Relaxed structures: I-42d SiO2(100) on R-3c GaF3(10-14)

1 cell of SiO2(100) on 1 of GaF3(10-14), with [010] along [1-210]; the film is strained by −1.2% and −2.7% in the plane and +0.3% along its normal. The learned potential PET-MAD placed the film on the substrate, for up to three pairs of terminations. DFT then relaxed up to 6 Å on each side of the interface, with the rest of the substrate held and the rest of the film rigid, and the same atoms of each slab alone.

The interface (42 F, 14 Ga, 32 O and 16 Si atoms), relaxed in r2SCAN+rVV10:
104
Lattice="4.8291 0 0 0 7.1002 0 0 0 51.2" pbc="T T F"
F 3.912 1.962 6.536
F 0.884 5.488 6.502
Ga 4.777 1.603 7.99
Ga 0.054 5.149 7.98
F 0.667 3.361 8.088
F 4.177 6.912 8.086
F 1.535 1.047 8.826
F 3.299 4.604 8.827
F 3.895 1.953 9.609
F 0.94 5.499 9.597
Ga 2.387 1.333 10.523
F 1.767 3.12 10.547
Ga 2.441 4.882 10.524
F 3.059 6.668 10.549
F 3.971 4.313 11.448
F 0.863 0.761 11.453
F 3.293 1.643 12.167
F 1.536 5.193 12.167
Ga 0 1.063 13.109
F 0.657 2.838 13.109
Ga 0 4.613 13.109
F 4.172 6.388 13.109
F 1.536 0.483 14.051
F 3.293 4.033 14.051
F 3.951 1.377 14.756
F 0.879 4.927 14.756
Ga 2.415 0.797 15.698
F 1.757 2.572 15.698
Ga 2.415 4.347 15.698
F 3.072 6.122 15.698
F 0.879 0.217 16.64
F 3.951 3.767 16.64
F 3.293 1.111 17.345
F 1.536 4.661 17.345
Ga 0 0.531 18.287
F 0.657 2.306 18.287
Ga 0 4.081 18.287
F 4.172 5.856 18.287
F 3.297 3.523 19.217
F 1.519 7.049 19.244
F 3.954 0.83 19.938
F 0.898 4.4 19.919
F 1.786 2.049 20.823
Ga 2.406 0.278 20.872
Ga 2.428 3.828 20.869
F 3.062 5.614 20.888
F 3.988 3.273 21.749
F 0.922 6.795 21.897
F 3.255 0.593 22.543
F 1.586 4.121 22.523
F 0.816 1.801 23.293
Ga 0.03 3.518 23.419
Ga 4.793 0.14 23.46
F 4.424 5.363 23.52
F 3.559 3.005 24.476
O 4.64 0.291 25.223
F 1.177 3.735 25.163
O 2.612 5.761 25.8
Si 3.962 6.492 26.346
Si 1.565 4.708 26.391
O 0.181 5.356 26.865
O 3.517 0.242 27.645
O 2.207 3.854 27.58
O 0.549 1.978 28.243
Si 4.133 1.14 28.826
Si 1.709 2.933 28.817
O 2.971 2.11 29.381
O 1.112 3.793 30.044
O 4.671 0.26 30.065
O 2.883 5.573 30.692
Si 1.678 4.674 31.275
Si 4.092 6.465 31.274
O 0.469 5.567 31.85
O 3.523 0.244 32.5
O 2.248 3.796 32.501
O 0.469 2.022 33.148
Si 4.092 1.124 33.725
Si 1.678 2.915 33.725
O 2.883 2.017 34.301
O 4.663 0.246 34.951
O 1.108 3.794 34.95
O 2.883 5.572 35.599
Si 1.678 4.674 36.176
Si 4.092 6.465 36.175
O 0.469 5.567 36.752
O 3.523 0.244 37.401
O 2.248 3.796 37.402
O 0.469 2.022 38.05
Si 4.092 1.124 38.627
Si 1.678 2.915 38.626
O 2.883 2.017 39.203
O 4.657 0.171 39.807
O 1.114 3.855 39.822
O 2.991 5.437 40.773
Si 1.675 4.601 41.141
Si 4.128 6.521 41.141
O 0.543 5.623 41.718
O 3.425 0.59 42.046
O 2.101 3.339 42.18
Si 3.13 1.993 42.799
O 4.531 2.666 43.094
Si 1.083 3.139 43.823
O 2.056 1.804 43.98
O 1.129 4.386 44.677

The strained slab of I-42d SiO2(100) alone (32 O and 16 Si atoms), relaxed in r2SCAN+rVV10:
48
Lattice="4.8291 0 0 0 7.1002 0 0 0 33.6" pbc="T T F"
O 4.585 0.928 7.181
O 3.748 5.376 7.764
Si 4.717 6.714 7.912
O 1.277 6.242 8.618
Si 2.671 5.565 8.946
O 3.678 6.86 9.622
O 2.349 4.171 9.714
O 0.426 2.071 10.037
Si 4.116 1.053 10.605
Si 1.665 2.981 10.602
O 2.815 1.911 10.973
O 4.682 0.329 11.94
O 1.133 3.722 11.947
O 2.9 5.587 12.519
Si 1.697 4.685 13.116
Si 4.112 6.476 13.116
O 0.488 5.578 13.692
O 3.542 0.255 14.342
O 2.268 3.806 14.342
O 0.488 2.032 14.99
Si 4.112 1.135 15.567
Si 1.697 2.925 15.567
O 2.903 2.028 16.143
O 4.682 0.256 16.793
O 1.128 3.805 16.792
O 2.903 5.582 17.441
Si 1.697 4.685 18.018
Si 4.112 6.476 18.017
O 0.488 5.578 18.594
O 3.542 0.255 19.243
O 2.268 3.806 19.244
O 0.488 2.032 19.891
Si 4.112 1.135 20.469
Si 1.697 2.925 20.468
O 2.903 2.028 21.044
O 4.676 0.181 21.649
O 1.134 3.866 21.664
O 3.01 5.447 22.615
Si 1.694 4.612 22.982
Si 4.147 6.531 22.983
O 0.562 5.634 23.56
O 3.445 0.6 23.888
O 2.12 3.35 24.022
Si 3.149 2.004 24.641
O 4.55 2.677 24.936
Si 1.103 3.15 25.665
O 2.075 1.814 25.822
O 1.149 4.396 26.519
